Relaxed point defects in AlYI6 (Fdd2)

Each is one defect in a periodic cell, named by the atoms that it adds and removes. Nearby atoms may have rearranged, and its site needn't be the most stable one. Unless it was free, the lattice is the bulk crystal's, which may come from another functional.

I in place of one Al atom (Al5I37Y6, charge +1, atomic moments summing to 0.7 μB), relaxed in r2SCAN+rVV10:
48
Lattice="0 11.9061 0 12.5324 5.9531 0 0 5.9531 -12.5694" pbc="T T T"
I 10.501 11.811 -12.548
I 2.18 11.869 -12.419
I 6.184 11.988 -12.396
I 6.36 17.766 -12.386
I 10.364 17.922 -12.389
I 4.23 9.141 -10.506
Al 4.172 11.931 -10.492
I 4.089 14.697 -10.485
I 12.469 14.795 -10.467
I 8.431 15.075 -10.451
Al 8.348 17.845 -10.472
I 8.255 20.619 -10.483
I 0.026 5.878 -10.447
I 0.003 14.872 -10.368
I 6.07 11.868 -8.497
I 2.116 11.965 -8.547
I 10.332 17.829 -8.51
I 6.353 17.896 -8.521
I 2.177 5.895 -8.435
Y 6.251 14.884 -8.372
Y 2.153 8.998 -8.347
Y 10.226 8.926 -8.233
I 10.033 11.905 -8.23
I 4.131 8.767 -6.154
I 0.085 8.896 -6.166
I 12.365 8.874 -6.114
I 8.253 14.846 -6.115
I 4.243 14.972 -6.134
I 8.309 8.9 -5.977
I 2.187 11.646 -4.379
I 6.351 5.748 -4.18
I 2.008 6.128 -4.172
Al 2.092 8.868 -4.198
I 10.487 11.676 -4.15
I 6.197 12.123 -4.193
Al 6.271 14.891 -4.18
Al 10.414 8.919 -4.103
I 10.383 18.049 -4.12
I 0.12 8.92 -2.257
I 4.122 8.957 -2.312
I 4.28 14.86 -2.265
I 12.454 8.976 -2.224
Y 0.173 11.935 -2.211
I 8.269 14.903 -2.232
Y 4.204 5.957 -2.1
I 8.465 8.875 -2.145
Y 8.332 11.9 -2.078
I 2.404 12.065 -0.247

I in place of one Al atom (Al5I37Y6, charge -1, atomic moments summing to 0.7 μB), loosely relaxed in r2SCAN+rVV10:
48
Lattice="0 11.9061 0 12.5324 5.9531 0 0 5.9531 -12.5694" pbc="T T T"
I 2.218 11.995 -12.468
I 6.195 12.046 -12.435
I 6.413 17.842 -12.265
I 10.332 18.064 -12.33
I 12.334 11.897 -10.975
I 4.197 9.231 -10.576
Al 4.179 11.968 -10.488
I 4.136 14.728 -10.489
I 12.382 15.254 -10.506
I 8.467 15.115 -10.378
Al 8.381 17.919 -10.339
I 8.224 20.669 -10.27
I 0.022 14.652 -10.194
I 2.099 6.03 -9.038
Y 1.967 9.007 -8.529
I 6.143 11.885 -8.548
I 2.236 12.005 -8.495
Y 6.268 14.882 -8.358
I 6.28 17.883 -8.447
I 10.217 17.867 -8.328
Y 10.373 9.058 -8.159
I 10.114 11.913 -8.059
I 4.024 8.785 -6.316
I 0.049 8.792 -6.202
I 8.242 14.816 -6.082
I 4.255 14.94 -6.124
I 12.445 8.877 -5.962
I 8.406 8.854 -5.857
I 2.034 11.608 -4.403
Al 2.085 8.896 -4.318
I 6.415 5.75 -4.193
I 2.05 6.112 -4.236
Al 6.271 14.905 -4.182
I 6.168 12.12 -4.123
Al 10.468 8.819 -4.018
I 10.554 11.62 -3.983
I 10.506 18.007 -4.044
I 4.224 8.961 -2.507
I 0.175 8.846 -2.263
I 4.301 14.924 -2.286
I 8.264 14.878 -2.236
Y 4.222 6.009 -2.147
I 12.455 8.875 -2.052
I 8.48 8.848 -2.034
Y 8.33 11.863 -2.005
Y 0.264 11.836 -1.862
I 2.827 11.966 -0.557
I 10.161 5.611 -0.173

I in place of one Al atom (Al5I37Y6, charge -3, atomic moments summing to 0.7 μB), relaxed in r2SCAN+rVV10:
48
Lattice="0 11.9061 0 12.5324 5.9531 0 0 5.9531 -12.5694" pbc="T T T"
I 2.195 11.865 -12.425
I 6.119 11.989 -12.395
I 10.314 17.993 -12.373
I 6.409 17.809 -12.294
I 0.008 6.005 -11.437
I 4.238 9.139 -10.494
I 4.087 14.683 -10.459
Al 4.153 11.883 -10.414
I 8.48 15.112 -10.414
I 8.265 20.649 -10.36
Al 8.396 17.915 -10.329
I 0.101 14.419 -10.184
I 12.421 15.428 -10.208
I 6.287 11.884 -8.591
I 6.273 17.88 -8.489
I 2.243 5.926 -8.394
Y 2.013 8.802 -8.43
Y 10.543 9.091 -8.351
Y 6.265 14.88 -8.419
I 2.439 11.901 -8.342
I 10.316 11.964 -8.321
I 10.127 17.893 -8.274
I 0.061 8.909 -6.092
I 4.078 8.915 -6.108
I 8.231 14.773 -6.125
I 4.28 14.917 -6.144
I 8.474 8.969 -6.022
I 12.491 8.977 -6.014
I 6.39 5.73 -4.181
I 2.032 6.154 -4.184
Al 2.07 8.989 -4.225
I 2.011 11.694 -4.238
Al 6.251 14.854 -4.214
I 10.524 18.064 -4.203
Al 10.476 8.864 -4.146
I 10.51 11.693 -4.059
I 6.126 12.071 -4.145
I 4.172 8.946 -2.323
I 8.206 14.828 -2.302
I 4.262 14.901 -2.318
I 0.172 8.874 -2.187
I 8.375 8.87 -2.218
Y 4.176 5.982 -2.113
I 12.358 8.944 -2.107
Y 8.312 11.836 -2.039
Y 0.015 11.876 -1.746
I 9.77 5.727 -0.473
I 2.803 12.003 -0.514

Y in place of one I atom (Al6I35Y7, charge +2), relaxed in r2SCAN+rVV10:
48
Lattice="0 11.9061 0 12.5324 5.9531 0 0 5.9531 -12.5694" pbc="T T T"
I 10.61 11.642 -12.469
I 2.06 17.851 -12.394
I 6.556 17.868 -12.448
I 6.217 11.909 -12.293
I 12.458 14.63 -10.594
I 8.402 15.206 -10.468
I 8.24 20.65 -10.455
Al 0.028 5.948 -10.439
I 4.251 9.189 -10.427
I 4.18 14.588 -10.446
I 0.173 15.094 -10.351
Al 4.493 11.876 -10.155
Al 8.024 17.944 -10.178
I 10.31 17.894 -8.759
I 2.25 11.976 -8.619
I 10.5 11.98 -8.577
I 1.95 5.96 -8.465
Y 2.008 8.963 -8.389
Y 10.432 9.001 -8.402
I 6.138 17.939 -8.371
I 6.355 11.835 -8.295
Y 6.303 14.879 -8.334
I 12.258 15.365 -6.541
I 12.349 8.797 -6.071
I 8.477 9.021 -6.063
I 4.295 14.851 -6.106
I 8.276 14.901 -6.1
I 3.697 8.844 -5.906
Al 1.404 9.275 -4.402
I 2.149 5.605 -4.249
I 6.303 5.803 -4.215
Al 10.385 8.592 -4.208
I 2.132 11.909 -4.172
I 10.8 12.19 -4.24
Al 6.269 14.873 -4.167
I 6.337 12.097 -4.148
I 10.351 17.852 -4.057
Y 0.591 7.108 -2.284
I 8.51 9.033 -2.263
I 12.301 9.039 -2.226
Y 8.59 12.079 -2.171
I 4.358 14.745 -2.178
I 8.229 15.053 -2.23
Y 4.278 5.843 -2.046
Y 0.089 12.099 -2.047
I 3.419 8.694 -1.85
I 10.847 12.613 -0.261
I 1.996 5.54 -0.074

Y in place of one I atom (Al6I35Y7, charge +4), loosely relaxed in r2SCAN+rVV10:
48
Lattice="0 11.9061 0 12.5324 5.9531 0 0 5.9531 -12.5694" pbc="T T T"
I 2.353 11.746 -12.299
I 10.592 11.747 -12.281
I 2.083 17.892 -12.334
I 8.924 19.975 -10.883
I 4.24 14.708 -10.635
I 8.613 15.35 -10.625
Al 0.121 5.923 -10.409
I 0.039 8.699 -10.407
I 4.381 9.012 -10.367
I 0.252 15.041 -10.373
Al 4.02 12.073 -10.249
Al 8.611 17.702 -9.597
I 6.257 11.868 -8.756
I 2.099 5.869 -8.452
I 10.63 11.93 -8.459
Y 6.357 14.864 -8.523
I 6.379 17.943 -8.386
I 2.245 11.928 -8.336
Y 2.046 8.837 -8.191
Y 10.773 8.997 -8.18
I 10.731 17.778 -8.218
I 4.258 15.051 -6.367
I 8.401 14.81 -6.3
I 8.576 8.916 -6.145
I 4.13 8.818 -6.04
I 0.079 8.901 -5.987
I 0.129 2.907 -5.944
I 6.047 12.177 -4.617
Al 6.297 14.902 -4.641
I 6.431 5.617 -4.234
I 2.034 6.073 -4.147
Al 10.604 8.815 -4.084
Al 2.103 8.886 -4.082
I 2.199 11.629 -4.09
I 10.604 11.629 -4.09
I 10.436 18.001 -4.108
Y 8.073 11.625 -2.597
I 8.407 14.686 -2.354
I 4.207 14.776 -2.319
Y 4.201 5.983 -2.161
I 8.494 8.76 -2.19
I 4.197 8.927 -2.209
I 0.195 8.792 -2.113
I 12.44 8.916 -2.081
Y 0.049 11.819 -1.981
I 6.181 11.74 -0.251
I 6.494 5.82 -0.08
Y 6.296 14.712 -0.1

Y in place of one I atom (Al6I35Y7, charge +3, atomic moments summing to 0.5 μB), loosely relaxed in r2SCAN+rVV10:
48
Lattice="0 11.9061 0 12.5324 5.9531 0 0 5.9531 -12.5694" pbc="T T T"
I 6.388 11.776 -12.557
I 2.085 17.863 -12.368
I 2.367 11.721 -12.344
I 10.612 11.737 -12.306
I 8.834 20.056 -10.764
I 4.285 14.645 -10.673
I 8.617 15.455 -10.597
I 0.05 8.695 -10.462
Al 0.131 5.91 -10.44
Al 4.207 11.965 -10.391
I 0.258 15.019 -10.368
I 4.42 9.023 -10.334
Al 8.6 17.762 -9.489
I 6.354 11.858 -8.708
I 2.114 5.89 -8.506
I 2.349 11.899 -8.456
I 10.647 11.943 -8.482
Y 6.338 14.86 -8.485
I 6.363 17.965 -8.303
Y 2.036 8.864 -8.232
Y 10.78 9.016 -8.169
I 10.755 17.804 -8.152
I 8.417 14.809 -6.363
I 4.225 15.018 -6.422
I 4.099 8.782 -6.081
I 8.602 8.932 -6.12
I 0.062 8.903 -6.042
I 0.125 2.913 -5.938
I 6.103 11.972 -4.617
Al 6.275 14.934 -4.615
I 6.406 5.794 -4.202
I 2.002 6.081 -4.173
I 2.171 11.632 -4.166
Al 10.566 8.832 -4.066
Al 2.094 8.883 -4.128
I 10.428 18.009 -4.107
I 10.576 11.62 -4.047
Y 8.026 11.621 -2.553
Y 4.199 5.981 -2.222
I 0.149 8.813 -2.172
I 4.118 8.938 -2.216
I 8.442 14.64 -2.216
I 4.189 14.801 -2.245
I 8.507 8.757 -2.131
I 12.462 8.898 -2.09
Y 0.066 11.822 -2.026
I 6.123 11.737 -0.177
Y 6.283 14.675 -0.119

Al in place of one I atom (Al7I35Y6, charge +2), loosely relaxed in r2SCAN+rVV10:
48
Lattice="0 11.9061 0 12.5324 5.9531 0 0 5.9531 -12.5694" pbc="T T T"
Al 2.098 8.441 -12.538
I 2.114 11.439 -12.498
I 6.146 11.78 -12.414
I 10.857 11.915 -12.403
I 6.296 17.77 -12.42
I 10.321 17.931 -12.342
I 4.032 14.521 -10.586
I 4.213 8.944 -10.486
Al 4.22 11.815 -10.467
I 8.361 15.022 -10.521
Al 8.276 17.798 -10.464
I 8.196 20.58 -10.41
I 12.495 20.976 -10.391
I 12.417 14.681 -10.325
Al 12.233 11.779 -10.133
I 2.064 5.859 -8.949
I 2.167 11.835 -8.618
I 6.124 11.738 -8.542
I 10.246 17.726 -8.466
I 6.257 17.789 -8.538
I 10.369 11.913 -8.373
Y 6.194 14.781 -8.441
Y 10.325 20.697 -8.302
Y 2.084 8.865 -8.226
I 8.307 14.748 -6.268
I 4.154 8.738 -6.118
I 8.341 8.922 -6.063
I 12.396 8.903 -6.125
I 4.274 14.862 -6.121
I 0.106 8.981 -6.018
I 6.393 5.638 -4.251
Al 6.42 14.776 -4.329
I 1.969 6.155 -4.153
Al 10.365 9.014 -4.221
I 2.356 11.68 -4.232
I 10.466 11.752 -4.202
I 6.259 12.052 -4.218
Al 2.183 8.895 -4.111
I 10.514 18.097 -4.043
I 12.417 9.143 -2.284
I 8.293 14.899 -2.311
Y 4.235 5.835 -2.201
I 4.206 8.85 -2.229
I 8.485 8.886 -2.206
Y 0.282 12.144 -2.169
I 4.253 14.738 -2.248
I 0.315 9.108 -2.081
Y 8.358 11.894 -2.05

Al in place of one I atom (Al7I35Y6, charge +4), loosely relaxed in r2SCAN+rVV10:
48
Lattice="0 11.9061 0 12.5324 5.9531 0 0 5.9531 -12.5694" pbc="T T T"
I 6.211 12.081 -12.501
I 5.89 17.58 -12.486
I 2.268 11.861 -12.373
I 9.876 18.617 -12.023
Al 3.953 18.529 -11.096
I 4.585 9.004 -10.574
Al 11.995 11.898 -10.567
Al 4.285 12.297 -10.646
I 0.211 8.491 -10.461
I 8.675 14.891 -10.514
I 4.268 14.872 -10.44
I 0.198 15.319 -10.297
Al 9.036 17.346 -9.956
I 2.997 5.973 -8.737
I 6.275 11.862 -8.711
I 2.442 11.933 -8.604
I 6.948 17.979 -8.574
I 10.507 11.957 -8.394
Y 2.375 8.972 -8.271
Y 6.481 14.824 -8.291
I 10.946 17.811 -8.287
Y 10.803 8.977 -7.964
I 0.233 8.903 -6.237
I 4.363 14.944 -6.222
I 4.307 8.954 -6.067
I 8.528 9.191 -6.123
I 8.419 14.828 -6.075
I 0.165 3.079 -5.842
I 6.327 5.762 -4.273
I 2.04 6.208 -4.272
I 2.171 11.71 -4.302
Al 2.162 8.937 -4.191
I 6.208 12.165 -4.247
Al 6.243 14.928 -4.187
I 10.219 18.226 -4.238
Al 10.407 9.074 -3.945
I 10.528 11.796 -3.942
Y 12.452 17.883 -2.38
I 0.086 8.956 -2.29
I 4.07 8.969 -2.265
I 4.174 14.868 -2.348
Y 4.174 5.963 -2.2
I 8.153 15.002 -2.188
I 8.346 9.02 -2.139
Y 8.204 12.035 -2.07
I 12.358 8.968 -2.025
I 10.382 5.812 -0.003
I 2.008 11.775 -0.021

Al in place of one I atom (Al7I35Y6, charge -2), relaxed in r2SCAN+rVV10:
48
Lattice="0 11.9061 0 12.5324 5.9531 0 0 5.9531 -12.5694" pbc="T T T"
I 2.078 11.773 -12.514
I 6.422 17.667 -12.495
I 10.351 17.986 -12.399
I 6.207 11.753 -12.335
Al 1.092 7.069 -12.014
I 3.598 7.954 -11.13
I 8.449 15.043 -10.504
I 12.402 15.009 -10.508
Al 8.314 17.808 -10.465
I 8.159 20.588 -10.451
I 0.113 14.877 -10.405
I 4.068 14.417 -10.281
Al 4.102 11.538 -10.205
Al 0.369 5.625 -10.034
Y 2.324 9.225 -8.672
I 10.62 11.945 -8.584
I 6.3 17.788 -8.604
I 10.248 17.836 -8.505
Y 10.403 8.951 -8.421
Y 6.322 14.723 -8.378
I 6.543 11.828 -8.295
I 2.138 6.002 -8.086
I 1.722 12.029 -8.119
I 0.231 8.968 -6.174
I 4.194 9.032 -6.232
I 12.428 9.006 -6.189
I 8.441 9.04 -6.136
I 4.334 14.964 -6.129
I 8.333 14.973 -6.087
Al 2.171 8.965 -4.281
I 10.435 18.15 -4.285
I 2.157 6.211 -4.157
Al 10.462 9.012 -4.241
I 10.553 11.822 -4.235
I 6.262 12.179 -4.182
Al 6.312 14.979 -4.198
I 6.35 5.812 -4.149
I 2.226 11.735 -4.106
I 12.417 9.041 -2.363
I 4.21 8.988 -2.305
I 8.475 8.966 -2.282
I 4.282 14.88 -2.336
I 0.248 8.957 -2.222
I 8.285 14.975 -2.224
Y 8.434 11.973 -2.137
Y 12.496 17.917 -2.084
Y 4.22 5.982 -1.933
I 10.417 5.845 -0.043

Al in place of one I atom (Al7I35Y6, charge -4), loosely relaxed in r2SCAN+rVV10:
48
Lattice="0 11.9061 0 12.5324 5.9531 0 0 5.9531 -12.5694" pbc="T T T"
I 10.505 11.824 -12.503
I 10.65 17.889 -12.517
I 1.958 17.794 -12.387
I 6.51 18.274 -12.272
I 12.448 20.917 -10.642
Al 12.453 11.767 -10.491
I 12.417 14.556 -10.471
I 8.469 15.212 -10.456
I 4.142 8.852 -10.429
Al 4.252 11.955 -10.427
I 4.157 15.006 -10.412
Al 9.03 17.854 -10.299
Al 7.424 20.041 -10.086
I 10.389 11.704 -8.71
Y 10.208 20.504 -8.58
I 1.818 5.805 -8.494
Y 2.067 8.866 -8.385
I 6.47 12.097 -8.374
Y 6.254 15.013 -8.394
I 2.089 11.781 -8.336
I 6.255 18.065 -8.337
I 10.771 17.554 -8.222
I 12.328 20.746 -6.497
I 8.28 8.969 -6.44
I 0.076 8.811 -6.075
I 4.077 8.826 -6.115
I 4.258 14.964 -6.114
I 8.264 15.001 -6.083
Al 10.344 8.964 -4.274
I 6.287 5.804 -4.236
I 2.068 6.101 -4.208
Al 2.075 8.856 -4.184
I 2.165 11.654 -4.24
I 6.244 12.208 -4.155
Al 6.284 14.96 -4.175
I 10.445 11.988 -4.145
I 10.392 17.818 -4.13
I 4.097 8.986 -2.275
I 4.272 14.88 -2.258
I 0.11 2.937 -2.216
I 0.171 8.87 -2.214
Y -0.001 11.936 -2.173
I 8.236 15.068 -2.194
I 8.166 9.151 -2.077
Y 4.207 5.982 -2.017
Y 8.44 12.042 -2.033
I 6.378 6.108 -0.073
I 2.084 5.835 -0.039

Al in place of one I atom (Al7I35Y6, charge +3, atomic moments summing to 0.5 μB), loosely relaxed in r2SCAN+rVV10:
48
Lattice="0 11.9061 0 12.5324 5.9531 0 0 5.9531 -12.5694" pbc="T T T"
Al 2.08 9.062 -12.557
I 2.041 11.78 -12.512
I 10.877 11.758 -12.384
I 6.122 11.885 -12.398
I 6.308 17.735 -12.355
I 10.332 17.926 -12.327
I 4.172 9.097 -10.527
I 4.112 14.632 -10.503
I 12.496 14.775 -10.52
I 8.449 15.023 -10.485
Al 4.299 11.951 -10.368
Al 8.312 17.797 -10.428
I 8.202 20.587 -10.419
I 0.042 14.909 -10.32
Al 12.312 11.599 -10.169
I 2.118 5.905 -9.035
I 2.223 11.912 -8.573
I 6.197 11.77 -8.497
I 6.326 17.806 -8.474
I 10.304 17.751 -8.454
I 10.478 11.924 -8.412
Y 6.288 14.812 -8.399
Y 2.028 8.928 -8.3
Y 10.309 20.713 -8.302
I 8.477 14.713 -6.281
I 4.107 8.737 -6.187
I 0.083 8.886 -6.084
I 8.226 9.049 -6.137
I 12.321 8.873 -6.029
I 4.383 14.827 -6.041
Al 6.628 14.77 -4.431
Al 10.182 9.01 -4.329
I 10.241 18.039 -4.277
I 6.392 5.599 -4.214
I 2.019 6.053 -4.238
Al 2.163 8.8 -4.183
I 2.264 11.608 -4.23
I 10.529 11.665 -4.05
I 6.221 12.124 -4.106
Y 12.459 17.785 -2.44
I 4.167 8.853 -2.285
I 8.254 14.876 -2.258
Y 4.216 5.846 -2.198
I 8.519 8.822 -2.203
I 0.217 8.885 -2.17
I 0.048 2.899 -2.079
Y 8.344 11.852 -1.97
I 4.033 14.742 -1.969

Al in place of one I atom (Al7I35Y6, charge +1, atomic moments summing to 0.5 μB), loosely relaxed in r2SCAN+rVV10:
48
Lattice="0 11.9061 0 12.5324 5.9531 0 0 5.9531 -12.5694" pbc="T T T"
Al 2.088 8.451 -12.489
I 6.231 11.876 -12.517
I 10.883 11.905 -12.411
I 6.319 17.726 -12.434
I 10.322 17.923 -12.388
I 4.135 8.715 -10.533
I 4.047 14.677 -10.495
I 8.409 15.015 -10.532
Al 8.293 17.784 -10.475
Al 4.254 11.907 -10.438
I 8.179 20.572 -10.442
I 12.508 20.979 -10.412
I 12.428 14.638 -10.332
Al 12.219 11.774 -10.099
I 1.917 5.833 -8.698
I 2.062 11.833 -8.527
I 6.2 11.752 -8.479
I 10.309 17.721 -8.514
I 6.335 17.781 -8.528
I 10.283 11.886 -8.409
Y 6.237 14.752 -8.438
Y 10.325 20.683 -8.337
Y 2.105 8.91 -8.242
I 12.391 8.903 -6.159
I 8.335 14.803 -6.215
I 4.163 8.759 -6.124
I 8.358 8.835 -6.081
I 4.289 14.869 -6.139
I 0.101 8.967 -6.015
I 2.348 11.692 -4.27
I 10.42 11.732 -4.253
Al 6.397 14.797 -4.321
I 6.357 5.643 -4.248
I 1.974 6.176 -4.172
Al 10.369 8.972 -4.226
I 6.266 12.058 -4.236
Al 2.168 8.904 -4.124
I 10.582 18.105 -3.993
I 12.383 9.182 -2.338
I 4.254 14.719 -2.279
I 8.265 14.887 -2.287
I 4.183 8.862 -2.232
I 8.469 8.876 -2.22
Y 4.216 5.832 -2.142
I 0.315 9.173 -2.085
Y 8.349 11.882 -2.08
Y 0.405 12.233 -2.093
I 2.009 5.396 -0.039

Al in place of one I atom (Al7I35Y6, charge -3, atomic moments summing to 0.6 μB), loosely relaxed in r2SCAN+rVV10:
48
Lattice="0 11.9061 0 12.5324 5.9531 0 0 5.9531 -12.5694" pbc="T T T"
I 2.16 11.837 -12.481
I 10.502 11.864 -12.511
I 6.278 12.021 -12.484
I 10.658 17.853 -12.514
I 1.971 17.812 -12.39
I 6.486 18.268 -12.29
I 12.442 20.95 -10.654
I 4.187 9.011 -10.465
Al 12.441 11.787 -10.513
I 12.442 14.576 -10.475
Al 4.223 11.975 -10.422
I 4.105 14.846 -10.446
I 8.44 15.171 -10.434
Al 9.068 17.807 -10.301
Al 7.473 19.976 -10.093
I 10.404 11.728 -8.69
Y 10.231 20.526 -8.563
I 1.859 5.824 -8.53
I 6.309 12.034 -8.454
Y 2.089 8.864 -8.396
I 2.191 11.854 -8.423
Y 6.225 15.013 -8.381
I 6.144 18.037 -8.391
I 10.825 17.564 -8.256
I 12.355 20.777 -6.489
I 8.271 8.93 -6.448
I 0.104 8.842 -6.112
I 4.077 8.835 -6.116
I 8.24 14.939 -6.121
I 4.247 14.972 -6.101
Al 10.348 8.962 -4.271
I 6.313 5.8 -4.19
I 2.057 6.115 -4.164
Al 2.074 8.885 -4.177
I 2.18 11.666 -4.242
I 10.435 11.993 -4.154
Al 6.287 14.941 -4.155
I 6.23 12.2 -4.147
I 10.404 17.811 -4.147
I 4.104 8.99 -2.264
I 0.12 2.954 -2.196
I 0.174 8.883 -2.217
Y -0.001 11.953 -2.179
I 4.256 14.888 -2.249
I 8.239 15.049 -2.197
Y 4.207 5.986 -2.028
I 8.172 9.117 -2.046
Y 8.439 12.014 -2.033
